Relaxed structures from a DFT study of Co on Pt's site at the top of the slip by 1/6[11-2] on (111) in Pt (Fm-3m)

They can include metastable forms and reference structures, such as a clean host or a free molecule. Learned potentials proposed many of the starting structures, and made any amorphous part.

A guest at one site (CoPt119, net moment 9.4 μB), relaxed in r2SCAN with the slip held:
120
Lattice="8.3613 -4.8274 0 0 9.6548 0 -0.1672 1.5126 22.8473" pbc="T T T"
Pt 5.554 -1.602 1.103
Pt 8.345 -1.6 1.1
Pt 1.416 0.818 1.137
Pt 4.158 0.818 1.137
Pt 6.951 0.818 1.103
Pt 2.787 3.193 1.138
Pt 5.59 3.228 1.1
Pt 1.39 5.61 1.104
Pt 4.184 5.61 1.104
Pt 6.985 5.646 1.103
Pt 2.787 8.027 1.1
Pt 0.021 8.053 1.103
Pt 4.162 -0.771 3.368
Pt 6.969 -0.804 3.369
Pt 0.041 1.609 3.368
Co 2.787 1.607 3.365
Pt 5.533 1.608 3.368
Pt 1.414 3.99 3.369
Pt 4.16 3.989 3.369
Pt 6.967 4.023 3.369
Pt -0.001 6.437 3.369
Pt 2.787 6.438 3.37
Pt 5.575 6.437 3.37
Pt 1.413 8.884 3.368
Pt 6.987 -2.428 5.631
Pt 2.787 0.027 5.594
Pt 5.591 -0.01 5.633
Pt 1.418 2.399 5.595
Pt 4.156 2.4 5.595
Pt 6.948 2.399 5.631
Pt 0.022 4.819 5.632
Pt 2.787 4.846 5.635
Pt 5.552 4.819 5.632
Pt 1.389 7.264 5.631
Pt 4.185 7.264 5.631
Pt -0.017 9.645 5.634
Pt 5.578 -1.61 7.905
Pt 1.394 0.804 7.879
Pt 4.181 0.805 7.879
Pt 6.971 0.802 7.906
Pt 0 3.218 7.908
Pt 2.788 3.219 7.88
Pt 5.574 3.219 7.907
Pt 1.394 5.636 7.906
Pt 4.179 5.636 7.906
Pt 6.964 5.629 7.906
Pt -0.004 8.044 7.905
Pt 2.787 8.045 7.906
Pt 4.176 -0.804 10.2
Pt 6.96 -0.8 10.214
Pt 0.002 1.612 10.202
Pt 2.787 1.609 10.187
Pt 5.572 1.613 10.201
Pt 1.392 4.019 10.203
Pt 4.183 4.02 10.203
Pt 6.975 4.026 10.213
Pt 0.001 6.436 10.207
Pt 2.788 6.428 10.214
Pt 5.574 6.437 10.207
Pt 1.396 8.85 10.201
Pt 5.408 -1.705 12.544
Pt 8.196 -1.707 12.548
Pt 1.227 0.708 12.54
Pt 4.013 0.708 12.539
Pt 6.801 0.708 12.546
Pt 2.62 3.12 12.543
Pt 5.405 3.122 12.547
Pt 8.193 3.122 12.545
Pt 1.227 5.535 12.548
Pt 4.012 5.535 12.548
Pt 6.8 5.536 12.546
Pt 2.62 7.949 12.546
Pt 8.195 -3.315 14.847
Pt 4.014 -0.9 14.844
Pt 6.802 -0.901 14.847
Pt 2.62 1.512 14.848
Pt 5.406 1.512 14.846
Pt 8.194 1.513 14.845
Pt 6.799 3.926 14.846
Pt 2.62 6.34 14.849
Pt 5.407 6.34 14.846
Pt 1.226 8.755 14.844
Pt 1.227 3.926 14.851
Pt 4.012 3.926 14.851
Pt 6.801 -2.51 17.116
Pt 2.62 -0.095 17.117
Pt 5.405 -0.097 17.114
Pt 8.195 -0.097 17.119
Pt 1.227 2.318 17.123
Pt 4.013 2.318 17.123
Pt 6.8 2.318 17.115
Pt 2.62 4.729 17.123
Pt 5.406 4.731 17.119
Pt 8.196 4.731 17.115
Pt 1.226 7.144 17.115
Pt 4.014 7.144 17.115
Pt 5.406 -1.706 19.388
Pt 8.196 -1.707 19.397
Pt 1.227 0.712 19.396
Pt 4.013 0.711 19.396
Pt 6.804 0.705 19.384
Pt 2.62 3.122 19.411
Pt 5.405 3.121 19.396
Pt 8.195 3.122 19.388
Pt 1.228 5.533 19.396
Pt 4.011 5.533 19.397
Pt 6.797 5.533 19.384
Pt 2.62 7.954 19.384
Pt 8.192 -3.316 21.666
Pt 4.014 -0.905 21.667
Pt 6.799 -0.898 21.667
Pt 2.62 1.511 21.694
Pt 5.41 1.511 21.666
Pt 8.191 1.514 21.667
Pt 1.227 3.926 21.694
Pt 4.013 3.926 21.694
Pt 6.803 3.929 21.667
Pt 2.62 6.343 21.667
Pt 5.41 6.342 21.668
Pt 1.226 8.75 21.667

A guest at one site (CoPt119, net moment 9 μB), relaxed in r2SCAN with the slip held:
120
Lattice="8.3613 -4.8274 0 0 9.6548 0 -0.1672 1.5126 22.8473" pbc="T T T"
Pt 5.573 -1.609 1.091
Pt 1.395 0.805 1.102
Pt 4.18 0.805 1.102
Pt 6.967 0.805 1.092
Pt 0.002 3.217 1.097
Pt 2.787 3.217 1.105
Pt 5.573 3.218 1.097
Pt 1.393 5.631 1.093
Pt 4.18 5.631 1.093
Pt 6.968 5.632 1.092
Pt 0.001 8.046 1.091
Pt 2.787 8.047 1.094
Pt 4.181 -0.803 3.378
Pt 6.972 -0.807 3.363
Pt 0.003 1.608 3.378
Pt 2.788 1.609 3.398
Pt 5.572 1.608 3.38
Pt 1.396 4.022 3.38
Pt 4.178 4.021 3.381
Pt 6.963 4.021 3.364
Pt 0 6.437 3.367
Pt 2.787 6.441 3.364
Pt 5.574 6.436 3.366
Pt 1.394 8.853 3.377
Pt 6.965 -2.41 5.642
Pt 5.573 0 5.646
Pt 6.971 2.418 5.644
Pt -0.005 4.829 5.644
Pt 2.786 4.825 5.648
Pt 5.579 4.828 5.645
Pt 1.394 7.237 5.642
Pt 4.179 7.235 5.643
Pt 0.002 9.657 5.645
Pt 2.788 0 5.677
Pt 1.394 2.414 5.678
Pt 4.181 2.414 5.681
Pt 5.554 -1.602 7.915
Pt 6.95 0.819 7.915
Pt -0.017 3.228 7.919
Pt 5.592 3.229 7.923
Pt 1.389 5.611 7.916
Pt 4.184 5.61 7.917
Pt 6.985 5.646 7.915
Pt 2.787 8.025 7.918
Pt 0.02 8.053 7.914
Pt 1.416 0.817 7.967
Pt 4.16 0.818 7.967
Pt 2.788 3.193 7.968
Pt 4.15 -0.768 10.208
Pt 6.961 -0.8 10.206
Pt 0.04 1.617 10.212
Co 2.788 1.608 10.195
Pt 5.534 1.616 10.217
Pt 1.409 3.978 10.212
Pt 4.165 3.984 10.22
Pt 6.977 4.027 10.207
Pt 0.003 6.433 10.2
Pt 2.787 6.428 10.207
Pt 5.573 6.441 10.199
Pt 1.421 8.881 10.21
Pt 5.391 -1.702 12.534
Pt 8.184 -1.708 12.541
Pt 1.23 0.709 12.519
Pt 4.013 0.721 12.491
Pt 6.799 0.709 12.539
Pt 2.63 3.116 12.497
Pt 5.423 3.131 12.547
Pt 8.201 3.119 12.537
Pt 1.221 5.519 12.536
Pt 4.014 5.534 12.541
Pt 6.802 5.543 12.536
Pt 2.614 7.941 12.54
Pt 8.199 -3.313 14.836
Pt 4.01 -0.899 14.834
Pt 6.797 -0.901 14.838
Pt 2.625 1.514 14.812
Pt 5.404 1.513 14.835
Pt 8.193 1.512 14.842
Pt 1.227 3.921 14.837
Pt 4.012 3.924 14.837
Pt 6.803 3.929 14.842
Pt 2.618 6.337 14.84
Pt 5.406 6.34 14.842
Pt 1.229 8.757 14.836
Pt 6.801 -2.51 17.11
Pt 2.621 -0.094 17.102
Pt 5.406 -0.097 17.106
Pt 8.193 -0.096 17.113
Pt 1.228 2.317 17.104
Pt 4.012 2.316 17.104
Pt 6.8 2.318 17.113
Pt 2.619 4.73 17.111
Pt 5.407 4.73 17.114
Pt 8.195 4.732 17.107
Pt 1.226 7.145 17.11
Pt 4.013 7.143 17.112
Pt 5.407 -1.705 19.383
Pt 8.195 -1.706 19.386
Pt 1.228 0.709 19.381
Pt 4.012 0.709 19.381
Pt 6.799 0.708 19.384
Pt 2.619 3.122 19.386
Pt 5.406 3.122 19.386
Pt 8.195 3.122 19.383
Pt 1.226 5.535 19.388
Pt 4.013 5.534 19.388
Pt 6.803 5.536 19.385
Pt 2.62 7.948 19.383
Pt 8.195 -3.315 21.662
Pt 4.013 -0.901 21.659
Pt 6.801 -0.901 21.662
Pt 2.62 1.512 21.666
Pt 5.406 1.513 21.661
Pt 8.194 1.512 21.662
Pt 1.227 3.926 21.669
Pt 4.013 3.926 21.668
Pt 6.8 3.926 21.662
Pt 2.62 6.339 21.665
Pt 5.407 6.34 21.662
Pt 1.226 8.754 21.659

A guest at one site (CoPt119, net moment 9.4 μB), relaxed in r2SCAN with the slip held:
120
Lattice="8.3613 -4.8274 0 0 9.6548 0 -0.1672 1.5126 22.8473" pbc="T T T"
Pt 5.58 -1.612 1.089
Pt 1.394 0.804 1.12
Pt 4.178 0.803 1.102
Pt 6.968 0.805 1.093
Pt 0.003 3.216 1.103
Pt 2.784 3.216 1.103
Pt 5.569 3.216 1.089
Pt 1.394 5.637 1.089
Pt 4.18 5.633 1.093
Pt 6.97 5.631 1.103
Pt 0 8.049 1.102
Pt 2.787 8.049 1.101
Pt 4.182 -0.805 3.372
Pt 6.964 -0.803 3.373
Pt 0 1.609 3.404
Pt 2.788 1.609 3.404
Pt 5.577 1.612 3.372
Pt 1.393 4.024 3.374
Pt 4.184 4.025 3.373
Pt 6.966 4.023 3.372
Pt 0 6.433 3.372
Pt 2.786 6.433 3.372
Pt 5.571 6.439 3.373
Pt 1.394 8.849 3.403
Pt 6.95 -2.403 5.65
Pt 4.199 2.424 5.65
Pt 6.993 2.424 5.649
Pt 1.394 7.22 5.649
Pt 4.156 7.25 5.649
Pt 2.762 0.014 5.692
Pt 5.553 0.016 5.65
Pt 1.393 2.384 5.694
Pt -0.005 4.802 5.65
Pt 2.791 4.801 5.651
Pt 5.595 4.843 5.65
Pt 0.026 9.671 5.693
Pt 5.568 -1.606 7.906
Co 1.399 0.807 7.937
Pt 4.141 0.806 7.912
Pt 6.967 0.804 7.902
Pt 0.015 3.184 7.913
Pt 2.769 3.183 7.913
Pt 5.579 3.221 7.906
Pt 1.393 5.626 7.906
Pt 4.181 5.631 7.903
Pt 7.007 5.635 7.912
Pt 0.022 8.078 7.911
Pt 2.766 8.076 7.911
Pt 4.189 -0.81 10.203
Pt 6.985 -0.814 10.196
Pt 0.014 1.595 10.17
Pt 2.785 1.608 10.173
Pt 5.567 1.596 10.194
Pt 1.393 4.033 10.204
Pt 4.165 4.023 10.195
Pt 6.956 4.015 10.204
Pt 5.584 6.425 10.194
Pt -0.005 6.45 10.195
Pt 2.787 6.456 10.195
Pt 1.388 8.87 10.168
Pt 5.408 -1.704 12.537
Pt 8.195 -1.702 12.541
Pt 1.222 0.705 12.52
Pt 4.01 0.709 12.536
Pt 6.801 0.709 12.536
Pt 2.618 3.118 12.537
Pt 5.407 3.121 12.534
Pt 8.195 3.121 12.541
Pt 1.228 5.536 12.538
Pt 4.014 5.534 12.536
Pt 6.799 5.537 12.541
Pt 2.624 7.948 12.54
Pt 8.197 -3.316 14.838
Pt 4.016 -0.901 14.843
Pt 6.803 -0.902 14.842
Pt 2.617 1.511 14.837
Pt 5.404 1.511 14.837
Pt 8.194 1.514 14.841
Pt 1.227 3.929 14.846
Pt 4.011 3.924 14.839
Pt 6.798 3.925 14.841
Pt 2.621 6.342 14.841
Pt 5.409 6.34 14.84
Pt 1.227 8.756 14.837
Pt 6.802 -2.51 17.114
Pt 2.619 -0.096 17.11
Pt 5.407 -0.097 17.111
Pt 8.194 -0.096 17.115
Pt 1.226 2.318 17.115
Pt 4.012 2.317 17.113
Pt 6.799 2.316 17.11
Pt 2.62 4.731 17.114
Pt 5.407 4.73 17.111
Pt 8.194 4.731 17.111
Pt 1.226 7.145 17.111
Pt 4.015 7.143 17.111
Pt 5.407 -1.706 19.386
Pt 8.194 -1.706 19.393
Pt 1.226 0.708 19.39
Pt 4.013 0.708 19.386
Pt 6.8 0.708 19.385
Pt 2.62 3.122 19.392
Pt 5.407 3.121 19.385
Pt 8.194 3.122 19.384
Pt 1.226 5.535 19.388
Pt 4.014 5.536 19.385
Pt 6.801 5.536 19.387
Pt 2.619 7.95 19.384
Pt 8.195 -3.314 21.672
Pt 4.012 -0.901 21.662
Pt 6.802 -0.901 21.667
Pt 2.619 1.513 21.671
Pt 5.407 1.514 21.662
Pt 8.194 1.512 21.662
Pt 1.226 3.924 21.672
Pt 4.012 3.926 21.666
Pt 6.802 3.927 21.662
Pt 2.62 6.339 21.663
Pt 5.407 6.341 21.663
Pt 1.226 8.754 21.665

A guest at one site (CoPt119, net moment 9.5 μB), relaxed in r2SCAN with the slip held:
120
Lattice="8.3613 -4.8274 0 0 9.6548 0 -0.1672 1.5126 22.8473" pbc="T T T"
Pt 5.572 -1.607 1.097
Pt 1.393 0.803 1.124
Pt 4.184 0.804 1.095
Pt 6.965 0.806 1.097
Pt 0.001 3.218 1.124
Pt 2.787 3.218 1.124
Pt 5.576 3.221 1.097
Pt 1.394 5.634 1.097
Pt 4.183 5.634 1.097
Pt 6.964 5.631 1.096
Pt 0 8.042 1.097
Pt 2.787 8.042 1.097
Pt 4.159 -0.797 3.379
Pt 6.952 -0.795 3.376
Pt 0.023 1.623 3.413
Pt 2.765 1.623 3.413
Pt 5.557 1.623 3.379
Pt 1.394 3.996 3.415
Pt 4.197 4.033 3.377
Pt 6.989 4.031 3.379
Pt -0.004 6.414 3.38
Pt 2.791 6.415 3.38
Pt 5.591 6.451 3.38
Pt 1.393 8.832 3.376
Pt 7.008 -2.414 5.641
Pt 2.767 0.035 5.64
Pt 5.574 0 5.642
Co 1.393 2.413 5.644
Pt 4.14 2.414 5.641
Pt 6.967 2.413 5.643
Pt 0.02 4.793 5.642
Pt 2.767 4.794 5.643
Pt 5.575 4.827 5.643
Pt 1.393 7.242 5.642
Pt 4.181 7.241 5.643
Pt 0.02 9.689 5.641
Pt 5.592 -1.623 7.9
Pt 1.395 0.832 7.864
Pt 4.196 0.795 7.902
Pt 6.989 0.797 7.9
Pt 0.024 3.205 7.866
Pt 2.763 3.204 7.867
Pt 5.556 3.204 7.901
Pt 1.393 5.65 7.904
Pt 4.159 5.624 7.902
Pt 6.952 5.623 7.903
Pt -0.004 8.068 7.9
Pt 2.791 8.068 7.899
Pt 4.175 -0.807 10.205
Pt 6.956 -0.801 10.207
Pt 0.002 1.611 10.176
Pt 2.786 1.611 10.177
Pt 5.574 1.61 10.206
Pt 1.395 4.023 10.178
Pt 4.195 4.03 10.208
Pt 6.973 4.022 10.205
Pt -0.003 6.433 10.207
Pt 2.787 6.435 10.207
Pt 5.575 6.44 10.206
Pt 1.391 8.84 10.206
Pt 5.405 -1.704 12.546
Pt 8.194 -1.707 12.532
Pt 1.227 0.709 12.531
Pt 4.011 0.711 12.536
Pt 6.799 0.709 12.549
Pt 2.619 3.12 12.529
Pt 5.407 3.124 12.547
Pt 8.195 3.12 12.547
Pt 1.227 5.53 12.541
Pt 4.014 5.534 12.549
Pt 6.803 5.538 12.539
Pt 2.62 7.947 12.548
Pt 8.196 -3.315 14.84
Pt 4.015 -0.9 14.844
Pt 6.805 -0.903 14.845
Pt 2.619 1.513 14.839
Pt 5.407 1.512 14.844
Pt 8.195 1.513 14.848
Pt 1.226 3.925 14.843
Pt 4.009 3.925 14.845
Pt 6.799 3.927 14.844
Pt 2.619 6.341 14.847
Pt 5.407 6.339 14.845
Pt 1.226 8.756 14.843
Pt 6.802 -2.51 17.115
Pt 2.62 -0.096 17.112
Pt 5.408 -0.097 17.113
Pt 8.195 -0.096 17.12
Pt 1.226 2.317 17.116
Pt 4.012 2.317 17.114
Pt 6.8 2.317 17.115
Pt 2.619 4.731 17.119
Pt 5.406 4.73 17.114
Pt 8.194 4.731 17.112
Pt 1.226 7.145 17.116
Pt 4.014 7.144 17.115
Pt 5.407 -1.705 19.388
Pt 8.195 -1.705 19.395
Pt 1.226 0.709 19.389
Pt 4.012 0.708 19.386
Pt 6.8 0.707 19.391
Pt 2.619 3.122 19.395
Pt 5.406 3.123 19.387
Pt 8.194 3.121 19.387
Pt 1.226 5.534 19.396
Pt 4.013 5.535 19.391
Pt 6.802 5.535 19.387
Pt 2.62 7.948 19.387
Pt 8.195 -3.312 21.671
Pt 4.013 -0.901 21.664
Pt 6.803 -0.902 21.672
Pt 2.619 1.515 21.671
Pt 5.411 1.51 21.66
Pt 8.196 1.511 21.672
Pt 1.226 3.926 21.686
Pt 4.011 3.926 21.672
Pt 6.801 3.926 21.664
Pt 2.617 6.338 21.672
Pt 5.403 6.338 21.66
Pt 1.226 8.758 21.659

A guest at one site (CoPt119, net moment 9.5 μB), relaxed in r2SCAN with the slip held:
120
Lattice="8.3613 -4.8274 0 0 9.6548 0 -0.1672 1.5126 22.8473" pbc="T T T"
Pt 5.575 -1.61 1.093
Co 1.394 0.806 1.092
Pt 4.141 0.804 1.092
Pt 6.968 0.804 1.093
Pt 0.02 3.184 1.094
Pt 2.767 3.184 1.094
Pt 5.574 3.218 1.093
Pt 1.393 5.632 1.094
Pt 4.181 5.632 1.093
Pt 7.007 5.631 1.093
Pt 0.02 8.08 1.092
Pt 2.767 8.08 1.092
Pt 0.023 1.595 3.323
Pt 2.764 1.595 3.323
Pt 1.393 8.876 3.323
Pt 4.197 -0.814 3.361
Pt 6.989 -0.812 3.359
Pt 5.556 1.595 3.358
Pt 1.394 4.042 3.362
Pt 4.159 4.015 3.359
Pt 6.951 4.013 3.361
Pt 5.592 6.423 3.359
Pt -0.004 6.459 3.359
Pt 2.792 6.459 3.359
Pt 6.967 -2.413 5.638
Pt 2.786 0 5.61
Pt 5.577 -0.002 5.636
Pt 1.394 2.414 5.611
Pt 4.181 2.414 5.637
Pt 6.963 2.412 5.637
Pt 0.001 4.831 5.638
Pt 2.787 4.831 5.637
Pt 5.571 4.825 5.637
Pt 1.394 7.239 5.637
Pt 4.185 7.24 5.637
Pt 0.001 9.655 5.61
Pt 5.57 -1.607 7.913
Pt 1.394 0.805 7.888
Pt 4.177 0.805 7.901
Pt 6.967 0.804 7.908
Pt 0.001 3.215 7.903
Pt 2.786 3.215 7.902
Pt 5.578 3.221 7.913
Pt 1.393 5.628 7.913
Pt 4.181 5.632 7.909
Pt 6.971 5.633 7.901
Pt 0.003 8.048 7.9
Pt 2.785 8.047 7.9
Pt 4.179 -0.804 10.205
Pt 6.967 -0.805 10.211
Pt 0 1.609 10.205
Pt 2.787 1.611 10.204
Pt 5.575 1.608 10.208
Pt 1.394 4.023 10.209
Pt 4.181 4.023 10.21
Pt 6.968 4.022 10.206
Pt 0 6.436 10.209
Pt 2.786 6.436 10.208
Pt 5.574 6.436 10.209
Pt 1.393 8.853 10.202
Pt 5.408 -1.706 12.547
Pt 1.226 0.706 12.549
Pt 4.014 0.708 12.544
Pt 6.801 0.709 12.548
Pt 5.406 3.122 12.547
Pt 8.194 3.123 12.544
Pt 1.226 5.535 12.55
Pt 4.013 5.536 12.548
Pt 6.8 5.536 12.546
Pt 2.62 7.95 12.544
Pt 8.195 -1.707 12.551
Pt 2.619 3.121 12.55
Pt 4.013 -0.901 14.846
Pt 5.405 1.514 14.846
Pt 8.193 1.512 14.847
Pt 4.011 3.926 14.85
Pt 6.801 3.927 14.846
Pt 2.621 6.34 14.847
Pt 5.408 6.341 14.847
Pt 1.227 8.754 14.849
Pt 8.196 -3.315 14.854
Pt 6.803 -0.902 14.85
Pt 2.619 1.512 14.854
Pt 1.226 3.925 14.855
Pt 6.803 -2.511 17.125
Pt 2.619 -0.093 17.124
Pt 5.411 -0.099 17.112
Pt 8.196 -0.098 17.125
Pt 1.226 2.318 17.139
Pt 4.011 2.316 17.124
Pt 6.801 2.317 17.116
Pt 2.618 4.729 17.124
Pt 5.403 4.728 17.112
Pt 8.195 4.734 17.124
Pt 1.226 7.149 17.112
Pt 4.013 7.144 17.116
Pt 5.404 -1.703 19.392
Pt 8.194 -1.706 19.419
Pt 1.226 0.708 19.419
Pt 4.015 0.707 19.391
Pt 6.797 0.709 19.392
Pt 2.62 3.122 19.419
Pt 5.41 3.124 19.392
Pt 8.194 3.118 19.392
Pt 1.226 5.538 19.391
Pt 4.017 5.537 19.392
Pt 6.799 5.534 19.391
Pt 2.62 7.945 19.392
Pt 3.993 -0.893 21.673
Pt 6.785 -0.891 21.671
Pt -0.145 1.526 21.709
Pt 2.598 1.525 21.709
Pt 5.39 1.527 21.673
Pt 8.19 1.49 21.674
Pt 1.226 3.9 21.709
Pt 4.029 3.936 21.671
Pt 6.821 3.934 21.673
Pt 2.624 6.318 21.674
Pt 5.424 6.354 21.673
Pt 1.226 8.735 21.67
